Relaxed structures: Pm-3m KMgF3(100) on Fm-3m LiBr(100)

1 cell of KMgF3(100) on 1 of LiBr(100), with [001] along [011]; the film is strained by −2.6% and −2.6% in the plane and +1.8% along its normal. The learned potential PET-MAD placed the film on the substrate, for up to three pairs of terminations. DFT then relaxed up to 6 Å on each side of the interface, with the rest of the substrate held and the rest of the film rigid, and the same atoms of each slab alone.

The interface (7 Br, 15 F, 5 K, 7 Li and 5 Mg atoms), relaxed in r2SCAN+rVV10:
39
Lattice="3.8478 0 0 0 3.8478 0 0 0 50.4" pbc="T T F"
Br 1.925 1.92 6.573
Li 0.002 0.001 6.808
Li 1.936 1.931 9.287
Br 0.002 3.845 9.37
Li 0 0 12.053
Br 1.924 1.924 12.053
Br 0 0 14.774
Li 1.924 1.924 14.774
Li 0 0 17.495
Br 1.924 1.924 17.495
Br 3.842 0.001 20.216
Li 1.915 1.93 20.201
Br 1.912 1.926 22.9
Li 3.836 0.005 22.989
F 1.9 0.004 25.655
Mg 1.901 1.928 25.732
F 3.825 1.928 25.654
K 3.824 0.005 27.677
F 1.899 1.929 27.711
F 1.898 0.005 29.722
Mg 1.898 1.929 29.731
F 3.822 1.928 29.721
K 3.821 0.005 31.742
F 1.897 1.929 31.742
F 1.897 0.005 33.753
Mg 1.897 1.929 33.753
F 3.821 1.929 33.753
K 3.821 0.005 35.763
F 1.897 1.929 35.763
F 1.897 0.005 37.774
Mg 1.897 1.929 37.774
F 3.821 1.929 37.774
K 3.816 0 39.784
F 1.895 1.929 39.788
F 1.895 0.006 41.798
Mg 1.895 1.93 41.809
F 3.819 1.929 41.8
K 3.82 0.005 43.778
F 1.895 1.93 43.822

The strained slab of Pm-3m KMgF3(100) alone (15 F, 5 K and 5 Mg atoms), relaxed in r2SCAN+rVV10:
25
Lattice="3.8478 0 0 0 3.8478 0 0 0 32" pbc="T T F"
F 1.886 0.009 6.906
F 3.81 1.931 6.911
Mg 1.887 1.933 7.031
K 3.812 0.01 8.938
F 1.887 1.933 8.993
F 1.888 0.009 10.995
Mg 1.891 1.934 11.004
F 3.814 1.932 10.993
K 3.815 0.007 13.014
F 1.891 1.931 13.014
F 1.891 0.007 15.024
Mg 1.891 1.931 15.024
F 3.815 1.931 15.024
K 3.815 0.007 17.035
F 1.891 1.931 17.035
F 1.891 0.007 19.046
Mg 1.891 1.931 19.046
F 3.815 1.931 19.046
K 3.811 0.002 21.056
F 1.89 1.931 21.06
F 1.889 0.008 23.07
Mg 1.89 1.932 23.081
F 3.813 1.932 23.072
K 3.815 0.007 25.05
F 1.89 1.932 25.094

The interface (7 Br, 15 F, 5 K, 7 Li and 5 Mg atoms), relaxed in r2SCAN+rVV10:
39
Lattice="3.8478 0 0 0 3.8478 0 0 0 51.2" pbc="T T F"
Br 1.925 1.92 6.786
Li 0.002 0.001 7.021
Li 1.936 1.931 9.499
Br 0.002 3.845 9.583
Li 0 0 12.266
Br 1.924 1.924 12.266
Br 0 0 14.987
Li 1.924 1.924 14.987
Li 0 0 17.707
Br 1.924 1.924 17.707
Br 3.842 0 20.447
Li 1.917 1.924 20.435
Li 3.831 0.001 23.226
Br 1.912 1.925 23.154
F 3.809 0.001 26.142
K 1.884 1.925 26.285
F 1.883 0.001 28.204
Mg 3.807 0.001 28.171
F 3.807 1.925 28.204
F 3.807 0.001 30.207
K 1.882 1.925 30.223
F 1.882 0.001 32.227
Mg 3.806 0.001 32.227
F 3.806 1.925 32.227
F 3.806 0.001 34.238
K 1.882 1.925 34.238
F 1.882 0.001 36.248
Mg 3.806 0.001 36.248
F 3.806 1.925 36.248
F 3.806 0.001 38.259
K 1.882 1.925 38.259
F 1.882 0.001 40.278
Mg 3.808 0.003 40.268
F 3.803 1.926 40.276
F 3.804 0.002 42.277
K 1.881 1.924 42.328
Mg 3.804 0.001 44.24
F 1.88 0.001 44.359
F 3.799 1.925 44.361

The strained slab of Pm-3m KMgF3(100) alone (15 F, 5 K and 5 Mg atoms), relaxed in r2SCAN+rVV10:
25
Lattice="3.8478 0 0 0 3.8478 0 0 0 32" pbc="T T F"
F 3.793 0.001 6.91
K 1.87 1.924 6.957
F 1.869 0.001 8.932
Mg 3.793 0.001 8.916
F 3.793 1.925 8.933
F 3.794 0.001 10.94
K 1.87 1.924 10.946
F 1.871 0.001 12.957
Mg 3.795 0.001 12.957
F 3.795 1.925 12.957
F 3.795 0.001 14.967
K 1.871 1.925 14.967
F 1.871 0.001 16.978
Mg 3.795 0.001 16.978
F 3.795 1.925 16.978
F 3.795 0.001 18.989
K 1.871 1.925 18.989
F 1.871 0.001 21.008
Mg 3.796 0.004 20.998
F 3.791 1.926 21.006
F 3.793 0.002 23.006
K 1.869 1.925 23.058
Mg 3.793 0.002 24.97
F 1.869 0.001 25.088
F 3.787 1.925 25.091
